Relaxed surfaces of SnMgGa2Li4O8 (P43212)

Miller indices refer to the conventional cell with roughly a = 8.4 Å, c = 8.4 Å. A slab's termination, or an adsorbate's site, needn't be the most stable one. Unless it was free, the lattice is the bulk crystal's, which may come from another functional.

A (100) slab (16 Ga, 32 Li, 8 Mg, 64 O and 8 Sn atoms), relaxed in r2SCAN:
128
Lattice="8.4024 0 0 0 8.4067 0 0 0 29.2691" pbc="T T F"
O 4.28 7.416 7.149
O 6.29 0.978 7.177
Mg 4.227 1.093 7.25
O 0.145 3.301 7.221
O 8.326 7.142 7.25
O 2.109 1.244 7.312
Li 8.331 1.303 7.261
Li 6.428 3.115 7.338
O 1.998 5.169 7.297
Li 4.067 5.246 7.34
O 6.42 5.282 7.347
Li 2.246 7.13 7.281
Sn 6.28 7.375 7.303
O 4.039 3.159 7.36
Ga 2.08 3.252 7.407
Ga 0.073 5.195 7.445
Ga 4.262 3.144 9.319
O 6.324 7.229 9.349
Sn 2.095 1.038 9.357
Li 6.314 1.092 9.386
O 4.161 1.15 9.351
O 2.187 3.124 9.387
O 6.216 3.229 9.37
O 4.303 5.18 9.415
Ga 6.35 5.207 9.392
Li 2.026 5.26 9.438
O 8.311 5.255 9.381
Mg 8.399 7.315 9.412
Li 4.228 7.382 9.383
O 0.03 1.009 9.47
Li 8.367 3.19 9.458
O 2.085 7.398 9.464
O 1.995 0.962 11.438
Mg 6.299 3.099 11.437
O 4.22 3.202 11.366
O 6.261 5.21 11.391
Li 4.269 1.047 11.492
Ga 8.342 0.991 11.474
O 8.385 3.019 11.536
Li 2.11 3.129 11.484
Sn 4.201 5.249 11.49
Li 8.382 5.33 11.459
O 2.137 5.364 11.521
O 0.095 7.432 11.48
Ga 2.045 7.356 11.537
Li 6.365 7.38 11.472
O 6.39 1.042 11.559
O 4.092 7.325 11.553
Ga 6.244 1.05 13.53
O 8.299 1.074 13.512
O 6.337 3.044 13.55
O 4.186 5.374 13.537
O 2.189 7.358 13.511
Li 2.167 1.027 13.589
O 4.29 0.972 13.583
Sn 0 3.148 13.582
Li 4.201 3.099 13.624
Mg 2.098 5.298 13.629
Li 6.303 5.251 13.579
Li 0.074 7.364 13.572
Ga 4.141 7.408 13.591
O 6.194 7.425 13.614
O 2.066 3.187 13.681
O 0.011 5.197 13.698
O 6.291 0.993 15.571
Mg 4.204 1.095 15.64
Li 2.101 7.302 15.645
O 4.235 7.39 15.588
Li -0.001 1.048 15.69
O 2.116 1.17 15.733
O 0.108 3.222 15.655
Ga 2.161 3.205 15.679
Li 6.228 3.161 15.697
O 2.011 5.176 15.686
Li 4.135 5.23 15.68
Ga 0.058 5.253 15.739
O 8.368 7.248 15.719
Sn 6.302 7.351 15.687
O 4.113 3.155 15.758
O 6.406 5.277 15.757
O 4.165 1.161 17.748
O 2.21 3.122 17.716
Ga 4.257 3.153 17.732
O 8.314 5.246 17.71
O 6.319 7.222 17.734
Sn 2.101 1.046 17.779
Li 6.322 1.127 17.81
O 6.207 3.229 17.79
Li 8.339 3.177 17.797
O 4.307 5.165 17.831
Ga 6.362 5.194 17.795
Li 2.032 5.25 17.777
Mg 0.003 7.303 17.832
Li 4.192 7.333 17.785
O 0.041 1.006 17.878
O 2.082 7.406 17.903
Li 4.276 1.057 19.831
O 4.217 3.195 19.805
O 6.272 5.213 19.799
Li 6.337 7.394 19.811
O 1.999 0.977 19.854
Ga 8.354 1.004 19.877
O 6.393 1.051 19.888
O 8.381 3.025 19.921
Mg 6.305 3.112 19.857
Li 2.074 3.178 19.886
Sn 4.207 5.241 19.912
Li 8.39 5.295 19.883
O 2.141 5.354 19.918
Ga 2.04 7.347 19.95
O 4.115 7.327 19.882
O 0.086 7.432 19.899
Ga 6.228 0.991 21.825
Li 2.235 1.042 21.929
O 8.284 1.079 21.922
Li 8.277 7.318 21.932
O 2.263 7.363 21.909
Ga 4.222 7.456 21.862
O 4.303 0.966 21.972
Li 4.056 2.926 21.988
O 6.379 2.938 22.02
Sn 0.022 3.172 21.966
Mg 2.075 5.297 22.02
O 4.193 5.447 21.957
Li 6.373 5.507 22.009
O 6.157 7.504 22.048
O 2.022 3.213 22.12
O 0.011 5.182 22.092

A (100) slab (16 Ga, 32 Li, 8 Mg, 64 O and 8 Sn atoms), relaxed in r2SCAN:
128
Lattice="8.4024 0 0 0 8.4067 0 0 0 29.1831" pbc="T T F"
O 8.154 1.111 7.026
O 4.328 0.866 7.214
Li 2.271 0.964 7.23
O 6.309 3.019 7.171
Li 6.169 5.31 7.206
O 4.167 5.418 7.202
O 2.201 7.358 7.231
Ga 6.228 1.058 7.304
Sn 8.344 3.105 7.271
O 2 3.166 7.287
Li 4.346 3.449 7.315
O 0.022 5.134 7.294
Mg 2.143 5.334 7.278
O 6.196 7.44 7.288
Li 0.253 7.553 7.271
Ga 4.091 7.307 7.356
O 6.293 1.005 9.284
Mg 4.199 1.095 9.294
O 0.079 3.197 9.319
Ga 2.155 3.192 9.301
O 1.994 5.148 9.336
Li 4.101 5.26 9.338
Li 2.077 7.328 9.279
Sn 6.317 7.344 9.346
O 4.251 7.399 9.336
O 2.11 1.175 9.384
O 4.109 3.158 9.39
Li 6.239 3.169 9.405
Ga 0.056 5.247 9.369
O 6.428 5.27 9.408
O 8.383 7.247 9.362
Li 8.362 1.108 9.466
Sn 2.11 1.052 11.441
O 4.169 1.172 11.406
O 2.206 3.123 11.357
Ga 4.251 3.16 11.382
O 6.207 3.232 11.441
Li 2.017 5.232 11.419
O 8.323 5.244 11.359
O 6.338 7.224 11.394
Li 4.189 7.33 11.4
O 0.041 1.01 11.535
Li 6.28 1.088 11.489
Li 8.357 3.188 11.461
O 4.309 5.18 11.469
Ga 6.373 5.199 11.451
Mg 0.015 7.299 11.486
O 2.092 7.411 11.561
O 4.211 3.209 13.429
O 6.269 5.215 13.445
O 1.996 0.98 13.513
Ga 8.345 0.995 13.535
Mg 6.299 3.105 13.495
Li 0.002 5.305 13.512
Sn 4.202 5.256 13.543
O 0.094 7.432 13.544
Li 6.371 7.375 13.533
Li 4.273 1.046 13.558
O 6.392 1.047 13.613
O 8.39 3.03 13.589
Li 2.109 3.148 13.556
O 2.136 5.359 13.579
O 4.098 7.328 13.617
Ga 2.046 7.354 13.595
O 4.295 0.975 15.639
Ga 6.248 1.053 15.588
O 8.299 1.078 15.566
O 6.337 3.048 15.604
Sn 0.001 3.15 15.64
Li 6.31 5.258 15.627
O 4.189 5.377 15.594
Li 0.072 7.361 15.625
O 2.191 7.36 15.57
Ga 4.144 7.411 15.648
Li 2.169 1.032 15.65
Li 4.204 3.102 15.671
O 2.068 3.191 15.738
Mg 2.098 5.302 15.688
O 6.198 7.427 15.671
O 0.01 5.197 15.755
O 6.293 0.996 17.622
O 4.243 7.397 17.648
Mg 4.216 1.108 17.697
O 0.108 3.227 17.714
Ga 2.171 3.207 17.732
O 2.006 5.174 17.742
Li 4.156 5.218 17.722
Li 2.078 7.319 17.694
Sn 6.311 7.355 17.742
Li 8.39 1.076 17.783
O 2.137 1.183 17.789
O 4.122 3.163 17.824
Li 6.218 3.174 17.764
Ga 0.05 5.247 17.802
O 6.407 5.283 17.826
O 8.37 7.235 17.778
Li 4.161 7.299 19.717
O 0.05 1.008 19.847
Sn 2.115 1.063 19.838
O 4.182 1.16 19.821
O 2.227 3.137 19.775
Li 8.302 3.147 19.845
Ga 4.257 3.16 19.814
O 6.195 3.259 19.847
Li 2.038 5.238 19.778
O 8.311 5.248 19.793
O 6.311 7.232 19.799
Li 6.279 1.078 19.904
O 4.281 5.21 19.864
Ga 6.356 5.215 19.882
Mg 8.4 7.311 19.889
O 2.092 7.401 19.899
Ga 8.292 1.1 21.827
Li 4.454 0.854 21.912
O 1.995 0.967 21.895
Mg 6.344 3.072 21.905
O 4.223 3.272 21.889
Li 0.145 4.958 21.868
O 6.201 5.241 21.896
Sn 4.143 5.302 21.912
Ga 2.027 7.348 21.879
O 6.403 1.048 21.952
O 8.368 2.988 21.981
Li 1.968 3.097 21.977
O 2.107 5.388 22.012
Li 6.472 7.443 21.953
O 0.127 7.541 21.969
O 3.953 7.295 22.158

A (001) slab (16 Ga, 32 Li, 8 Mg, 64 O and 8 Sn atoms), relaxed in r2SCAN:
128
Lattice="8.4067 0 0 0 8.4067 0 0 0 29.2366" pbc="T T F"
O 3.265 1.151 7.064
O 5.154 3.039 7.196
Li 7.392 3.248 7.205
O 2.943 5.179 7.221
O 7.473 5.282 7.205
Li 3.097 7.299 7.24
Ga 5.191 1.047 7.347
O 7.156 1.03 7.286
Sn 3.132 3.159 7.293
O 0.998 7.257 7.287
Mg 7.356 7.305 7.266
O 5.24 7.501 7.339
Li 1.265 0.749 7.351
O 1.083 3.257 7.358
Li 5.558 5.098 7.363
Ga 0.938 5.373 7.426
O 5.26 1.016 9.324
Sn 7.362 1.056 9.345
O 3.058 3.193 9.344
Li 7.402 5.281 9.325
Ga 5.193 7.343 9.283
O 1.009 1.165 9.366
Li 5.209 3.13 9.442
Ga 1.052 3.206 9.42
O 1.065 5.171 9.354
Mg 3.107 5.303 9.365
O 5.211 5.347 9.386
Li 1.118 7.328 9.353
O 7.205 7.422 9.369
Li 3.173 1.058 9.522
O 7.433 3.126 9.464
O 3.233 7.359 9.455
O 7.397 1.153 11.419
O 0.976 3.142 11.38
Li 1.043 5.244 11.39
O 5.176 7.322 11.361
Ga 3.151 7.403 11.412
Li 5.24 1.046 11.525
Mg 1.091 1.091 11.469
Ga 7.414 3.145 11.526
Li 3.067 3.151 11.503
O 5.379 3.209 11.481
Sn 5.259 5.257 11.467
O 3.213 5.366 11.458
O 1.156 7.394 11.504
Li 7.345 7.38 11.463
O 3.151 0.972 11.559
O 7.328 5.18 11.571
Ga 3.207 1.054 13.509
Li 1.025 3.15 13.507
O 7.359 3.227 13.479
O 5.359 5.216 13.535
O 3.124 7.427 13.466
O 1.168 0.997 13.559
Li 7.312 1.096 13.572
O 3.19 3.05 13.601
Mg 5.301 3.106 13.566
Ga 7.353 5.2 13.627
Li 3.162 5.26 13.575
O 7.408 7.238 13.581
Sn 1.049 7.356 13.569
Li 5.256 7.375 13.634
O 5.179 1.048 13.655
O 0.977 5.283 13.676
Ga 5.257 0.997 15.609
O 3.227 1.079 15.561
Li 7.354 3.172 15.603
O 7.431 5.252 15.581
O 1.013 7.253 15.636
O 7.251 1.013 15.702
Li 1.041 1.056 15.662
O 5.202 3.034 15.656
Sn 3.154 3.152 15.668
O 3.036 5.201 15.678
Ga 0.997 5.258 15.728
Li 5.298 5.299 15.665
Mg 7.309 7.31 15.67
Li 3.178 7.353 15.729
O 1.08 3.223 15.771
O 5.251 7.43 15.758
O 5.282 0.977 17.666
O 3.047 3.191 17.732
O 1.053 5.176 17.677
Li 7.37 5.249 17.711
Ga 5.196 7.348 17.711
Li 1.137 7.354 17.734
Li 3.16 1.04 17.847
Sn 7.351 1.053 17.77
O 0.99 1.163 17.778
Ga 1.053 3.2 17.825
Li 5.265 3.177 17.774
Mg 3.112 5.295 17.768
O 5.213 5.357 17.817
O 7.231 7.413 17.756
O 7.434 3.118 17.875
O 3.228 7.346 17.857
Li 1.03 5.261 19.714
O 0.971 3.156 19.781
O 5.177 7.329 19.773
Li 7.401 7.334 19.794
Ga 3.152 7.41 19.817
O 3.139 0.968 19.883
Mg 1.096 1.1 19.871
Li 5.208 1.078 19.912
O 7.399 1.144 19.851
Li 3.086 3.124 19.884
O 5.405 3.219 19.867
O 7.35 5.219 19.913
Sn 5.248 5.26 19.892
O 3.195 5.369 19.87
O 1.146 7.397 19.893
Ga 7.417 3.14 19.953
Ga 3.265 1.169 21.811
Li 7.052 0.894 21.873
O 7.37 3.298 21.897
Li 2.939 4.953 21.886
Ga 7.419 5.25 21.89
Sn 1.071 7.362 21.944
O 3.121 7.461 21.879
O 1.26 0.976 22.016
O 5.137 1.079 22.031
Li 1.106 3.096 21.997
O 3.205 3.054 21.95
Mg 5.254 3.101 21.971
O 5.454 5.233 21.951
O 7.456 7.242 22.041
Li 5.218 7.451 22.032
O 0.938 5.355 22.173
